Relaxed surfaces of Mg8Rh12NiCuAs12 (Pm-3m)

Miller indices refer to the conventional cell with roughly a = 8.1 Å. A slab's termination, or an adsorbate's site, needn't be the most stable one. Unless it was free, the lattice is the bulk crystal's, which may come from another functional.

A (110) slab (24 As, 2 Cu, 16 Mg, 2 Ni and 24 Rh atoms), relaxed in RPBE with the first 30 atoms held:
68
Lattice="8.2235 0 0 0 11.6297 0 0 0 24.5176" pbc="T T F"
Rh 4.112 1.452 10.081
Rh 0 4.36 10.077
Rh 0 7.27 10.077
Rh 4.112 10.178 10.081
Ni 0 0 11.533
As 2.585 0 11.533
As 5.638 0 11.533
Mg 2.055 2.906 11.533
Mg 6.168 2.906 11.533
As 1.494 5.815 11.533
Cu 4.112 5.815 11.533
As 6.729 5.815 11.533
Mg 2.055 8.723 11.533
Mg 6.168 8.723 11.533
Rh 4.112 1.452 12.985
Rh 0 4.36 12.988
Rh 0 7.27 12.988
Rh 4.112 10.178 12.985
As 0 1.828 13.361
As 4.112 3.964 13.384
As 4.112 7.666 13.384
As 0 9.802 13.361
Mg 2.055 0 14.439
Mg 6.168 0 14.439
Rh 2.054 2.907 14.44
Rh 6.17 2.907 14.44
Mg 2.055 5.815 14.441
Mg 6.168 5.815 14.441
Rh 2.054 8.722 14.44
Rh 6.17 8.722 14.44
As 4.112 2.023 7.442
As 4.112 9.606 7.442
Rh 0 1.277 7.527
As 0 3.784 7.454
Rh 4.112 4.526 7.496
Rh 4.112 7.104 7.496
As 0 7.845 7.454
Rh 0 10.353 7.527
Mg 2.306 0 8.433
Mg 5.917 0 8.433
Mg 1.817 5.815 8.422
Mg 6.406 5.815 8.422
Rh 2.054 2.887 8.691
Rh 6.17 2.887 8.691
Rh 2.054 8.743 8.691
Rh 6.17 8.743 8.691
As 0 1.813 9.818
As 4.112 3.964 9.776
As 4.112 7.666 9.776
As 0 9.817 9.818
As 4.112 1.913 15.471
As 0 3.915 15.464
As 0 7.715 15.464
As 4.112 9.716 15.471
Rh 0 1.463 16.099
Rh 4.112 4.351 16.087
Rh 4.112 7.278 16.087
Rh 0 10.166 16.099
Ni 0 5.815 16.757
Cu 4.112 0 16.917
Mg 2.044 2.916 17.173
Mg 6.179 2.916 17.173
Mg 2.044 8.714 17.173
Mg 6.179 8.714 17.173
As 2.376 5.815 17.295
As 5.847 5.815 17.295
As 1.67 0 17.356
As 6.554 0 17.356

A (110) slab (24 As, 2 Cu, 16 Mg, 2 Ni and 24 Rh atoms), relaxed in RPBE with the first 42 atoms held:
68
Lattice="8.2235 0 0 0 11.6297 0 0 0 24.5176" pbc="T T F"
As 4.112 2.023 6.192
As 0 3.784 6.204
Rh 4.112 4.526 6.246
Rh 4.112 7.104 6.246
As 0 7.845 6.204
As 4.112 9.606 6.192
Rh 0 1.277 6.277
Rh 0 10.353 6.277
Mg 2.306 0 7.183
Mg 5.917 0 7.183
Mg 1.817 5.815 7.172
Mg 6.406 5.815 7.172
Rh 2.054 2.887 7.441
Rh 6.17 2.887 7.441
Rh 2.054 8.743 7.441
Rh 6.17 8.743 7.441
As 4.112 3.964 8.526
As 4.112 7.666 8.526
As 0 1.813 8.568
As 0 9.817 8.568
Rh 4.112 1.452 8.831
Rh 0 4.36 8.827
Rh 0 7.27 8.827
Rh 4.112 10.178 8.831
Ni 0 0 10.283
As 2.585 0 10.283
As 5.638 0 10.283
Mg 2.055 2.906 10.283
Mg 6.168 2.906 10.283
As 1.494 5.815 10.283
Cu 4.112 5.815 10.283
As 6.729 5.815 10.283
Mg 2.055 8.723 10.283
Mg 6.168 8.723 10.283
Rh 4.112 1.452 11.735
Rh 0 4.36 11.738
Rh 0 7.27 11.738
Rh 4.112 10.178 11.735
As 0 1.828 12.111
As 4.112 3.964 12.134
As 4.112 7.666 12.134
As 0 9.802 12.111
Rh 2.049 2.897 13.176
Rh 6.175 2.897 13.176
Rh 2.049 8.733 13.176
Rh 6.175 8.733 13.176
Mg 2.048 0 13.306
Mg 6.175 0 13.306
Mg 2.038 5.815 13.262
Mg 6.185 5.815 13.262
As 4.112 1.915 14.22
As 0 3.904 14.216
As 0 7.726 14.216
As 4.112 9.715 14.22
Rh 4.112 4.351 14.834
Rh 4.112 7.279 14.834
Rh 0 1.465 14.874
Rh 0 10.165 14.874
Ni 0 5.815 15.505
Cu 4.112 0 15.68
Mg 2.051 2.914 15.922
Mg 6.173 2.914 15.922
Mg 2.051 8.715 15.922
Mg 6.173 8.715 15.922
As 2.381 5.815 16.07
As 5.843 5.815 16.07
As 1.662 0 16.163
As 6.561 0 16.163

A (110) slab with H added as an adsorbate (24 As, 2 Cu, 1 H, 16 Mg, 2 Ni and 24 Rh atoms), relaxed in RPBE with the first 44 atoms held:
69
Lattice="8.2235 0 0 0 11.6297 0 0 0 24.5176" pbc="T T F"
As 1.67 0 5.912
As 6.554 0 5.912
As 2.376 5.815 5.973
As 5.847 5.815 5.973
Mg 2.044 2.916 6.094
Mg 6.179 2.916 6.094
Mg 2.044 8.714 6.094
Mg 6.179 8.714 6.094
Cu 4.112 0 6.351
Ni 0 5.815 6.511
Rh 0 1.463 7.169
Rh 4.112 4.351 7.181
Rh 4.112 7.278 7.181
Rh 0 10.166 7.169
As 4.112 1.913 7.797
As 0 3.915 7.804
As 0 7.715 7.804
As 4.112 9.716 7.797
Mg 2.055 0 8.828
Mg 6.168 0 8.828
Rh 2.054 2.907 8.827
Rh 6.17 2.907 8.827
Mg 2.055 5.815 8.826
Mg 6.168 5.815 8.826
Rh 2.054 8.722 8.827
Rh 6.17 8.722 8.827
As 0 1.828 9.907
As 4.112 3.964 9.884
As 4.112 7.666 9.884
As 0 9.802 9.907
Rh 4.112 1.452 10.283
Rh 0 4.36 10.28
Rh 0 7.27 10.28
Rh 4.112 10.178 10.283
Ni 0 0 11.735
As 2.585 0 11.735
As 5.638 0 11.735
Mg 2.055 2.906 11.735
Mg 6.168 2.906 11.735
As 1.494 5.815 11.735
Cu 4.112 5.815 11.735
As 6.729 5.815 11.735
Mg 2.055 8.723 11.735
Mg 6.168 8.723 11.735
Rh 4.11 1.456 13.157
Rh 0.006 4.359 13.198
Rh 0.006 7.269 13.198
Rh 4.11 10.173 13.156
As 0.001 1.803 13.45
As 4.107 3.953 13.525
As 4.107 7.676 13.524
As 0.002 9.825 13.45
Rh 2.044 2.848 14.556
Rh 6.167 2.863 14.551
Rh 2.044 8.78 14.557
Rh 6.167 8.766 14.551
Mg 2.292 -0.001 14.806
Mg 5.917 -0.001 14.816
Mg 1.855 5.814 14.898
Mg 6.343 5.813 14.88
Rh 8.215 1.276 15.75
As 4.117 2.001 15.794
As 8.206 3.783 15.793
As 8.205 7.844 15.792
As 4.117 9.626 15.794
Rh 8.215 10.351 15.751
Rh 4.12 4.461 15.86
Rh 4.121 7.165 15.859
H 3.231 5.814 16.609

A (110) slab with CH3 added as an adsorbate (24 As, 1 C, 2 Cu, 3 H, 16 Mg, 2 Ni and 24 Rh atoms), relaxed in RPBE with the first 44 atoms held:
72
Lattice="8.2235 0 0 0 11.6297 0 0 0 24.5176" pbc="T T F"
As 1.67 0 5.912
As 6.554 0 5.912
As 2.376 5.815 5.973
As 5.847 5.815 5.973
Mg 2.044 2.916 6.094
Mg 6.179 2.916 6.094
Mg 2.044 8.714 6.094
Mg 6.179 8.714 6.094
Cu 4.112 0 6.351
Ni 0 5.815 6.511
Rh 0 1.463 7.169
Rh 4.112 4.351 7.181
Rh 4.112 7.278 7.181
Rh 0 10.166 7.169
As 4.112 1.913 7.797
As 0 3.915 7.804
As 0 7.715 7.804
As 4.112 9.716 7.797
Mg 2.055 0 8.828
Mg 6.168 0 8.828
Rh 2.054 2.907 8.827
Rh 6.17 2.907 8.827
Mg 2.055 5.815 8.826
Mg 6.168 5.815 8.826
Rh 2.054 8.722 8.827
Rh 6.17 8.722 8.827
As 0 1.828 9.907
As 4.112 3.964 9.884
As 4.112 7.666 9.884
As 0 9.802 9.907
Rh 4.112 1.452 10.283
Rh 0 4.36 10.28
Rh 0 7.27 10.28
Rh 4.112 10.178 10.283
Ni 0 0 11.735
As 2.585 0 11.735
As 5.638 0 11.735
Mg 2.055 2.906 11.735
Mg 6.168 2.906 11.735
As 1.494 5.815 11.735
Cu 4.112 5.815 11.735
As 6.729 5.815 11.735
Mg 2.055 8.723 11.735
Mg 6.168 8.723 11.735
Rh 4.108 1.458 13.16
Rh 0.006 4.358 13.194
Rh 0.006 7.272 13.194
Rh 4.108 10.172 13.159
As 0.004 1.806 13.448
As 0.004 9.824 13.447
As 4.109 3.958 13.53
As 4.109 7.672 13.531
Rh 6.17 2.863 14.548
Rh 6.17 8.767 14.548
Rh 2.043 2.855 14.559
Rh 2.043 8.775 14.559
Mg 2.29 0 14.803
Mg 5.919 0 14.81
Mg 1.875 5.816 14.883
Mg 6.342 5.815 14.852
Rh 8.214 1.279 15.747
Rh 8.214 10.351 15.747
As 4.118 2.012 15.791
As 8.201 3.791 15.786
As 8.2 7.839 15.786
As 4.118 9.617 15.791
Rh 4.124 4.485 15.881
Rh 4.125 7.145 15.882
C 3.305 5.818 17.457
H 2.231 5.823 17.682
H 3.749 4.926 17.97
H 3.763 6.693 17.985

A (110) slab with CH3 added as an adsorbate (24 As, 1 C, 2 Cu, 3 H, 16 Mg, 2 Ni and 24 Rh atoms), relaxed in RPBE with the first 44 atoms held:
72
Lattice="8.2235 0 0 0 11.6297 0 0 0 24.5176" pbc="T T F"
As 1.67 0 5.912
As 6.554 0 5.912
As 2.376 5.815 5.973
As 5.847 5.815 5.973
Mg 2.044 2.916 6.094
Mg 6.179 2.916 6.094
Mg 2.044 8.714 6.094
Mg 6.179 8.714 6.094
Cu 4.112 0 6.351
Ni 0 5.815 6.511
Rh 0 1.463 7.169
Rh 4.112 4.351 7.181
Rh 4.112 7.278 7.181
Rh 0 10.166 7.169
As 4.112 1.913 7.797
As 0 3.915 7.804
As 0 7.715 7.804
As 4.112 9.716 7.797
Mg 2.055 0 8.828
Mg 6.168 0 8.828
Rh 2.054 2.907 8.827
Rh 6.17 2.907 8.827
Mg 2.055 5.815 8.826
Mg 6.168 5.815 8.826
Rh 2.054 8.722 8.827
Rh 6.17 8.722 8.827
As 0 1.828 9.907
As 4.112 3.964 9.884
As 4.112 7.666 9.884
As 0 9.802 9.907
Rh 4.112 1.452 10.283
Rh 0 4.36 10.28
Rh 0 7.27 10.28
Rh 4.112 10.178 10.283
Ni 0 0 11.735
As 2.585 0 11.735
As 5.638 0 11.735
Mg 2.055 2.906 11.735
Mg 6.168 2.906 11.735
As 1.494 5.815 11.735
Cu 4.112 5.815 11.735
As 6.729 5.815 11.735
Mg 2.055 8.723 11.735
Mg 6.168 8.723 11.735
Rh 4.107 1.446 13.19
Rh 0.005 4.343 13.158
Rh 0.004 7.288 13.158
Rh 4.106 10.184 13.191
As 0.002 1.819 13.49
As 4.106 3.968 13.483
As 4.109 7.662 13.484
As 0.003 9.812 13.49
Rh 6.169 2.91 14.545
Rh 6.168 8.721 14.546
Rh 2.064 2.914 14.556
Rh 2.065 8.714 14.555
Mg 5.977 0 14.846
Mg 1.834 5.816 14.806
Mg 6.403 5.816 14.811
Mg 2.25 0.002 14.879
As 4.134 2.015 15.802
As 8.215 3.794 15.772
Rh 4.12 4.524 15.771
Rh 4.12 7.105 15.772
As 8.215 7.838 15.774
As 4.131 9.615 15.802
Rh 8.21 10.314 15.849
Rh 8.204 1.318 15.852
C 0.798 0.01 17.444
H 1.868 0.029 17.685
H 0.362 10.728 17.934
H 0.313 0.865 17.983
